Relaxed crystal structures

Rb3Hg4Bi2 (C2/m), relaxed in r2SCAN+rVV10:
{"group": "C2/m", "cell": {"a": 13.07, "b": 5.053, "c": 10.221, "beta": 103.17}, "sites": [["Rb", "2a", 0, 0, 0], ["Rb", "4i", 0.3294, 0, 0.339], ["Hg", "4i", 0.0504, 0, 0.3886], ["Hg", "4i", 0.2793, 0, 0.9479], ["Bi", "4i", 0.3967, 0, 0.7271]]}

Rb3Hg4Bi2 (C2/m), relaxed in PBEsol:
{"group": "C2/m", "cell": {"a": 13.231, "b": 5.029, "c": 10.228, "beta": 101.01}, "sites": [["Rb", "2a", 0, 0, 0], ["Rb", "4i", 0.3304, 0, 0.3404], ["Hg", "4i", 0.0515, 0, 0.3886], ["Hg", "4i", 0.2792, 0, 0.9485], ["Bi", "4i", 0.395, 0, 0.7271]]}

Hg3Bi4Sb2 (C2/m), relaxed in r2SCAN+rVV10:
{"group": "C2/m", "cell": {"a": 6.331, "b": 19.02, "c": 9.184, "beta": 87.36}, "sites": [["Hg", "4i", 0.2495, 0, -0.0111], ["Hg", "8j", 0.2498, 0.333, 0.0117], ["Bi", "4i", 0.2252, 0, 0.662], ["Bi", "8j", 0.2335, 0.33, 0.6745], ["Bi", "4i", 0.2738, 0, 0.3144], ["Sb", "8j", 0.2652, 0.3344, 0.3356]]}

HgSnBi2 (P4/mmm), relaxed in r2SCAN+rVV10:
{"group": "P4/mmm", "cell": {"a": 3.161, "c": 12.38}, "sites": [["Hg", "1a", 0, 0, 0], ["Sn", "1b", 0, 0, 0.5], ["Bi", "2g", 0, 0, 0.2477]]}
